Relaxed crystal structures

K3Cr4S8 (R-3m), relaxed in r2SCAN:
{"group": "R-3m", "cell": {"a": 7.55, "c": 18.787}, "sites": [["Cr", "3b", 0, 0, 0.5], ["Cr", "9e", 0.5, 0, 0], ["K", "9d", 0.5, 0, 0.5], ["S", "6c", 0, 0, 0.2717], ["S", "18h", 0.1939, 0.8061, 0.0742]]}
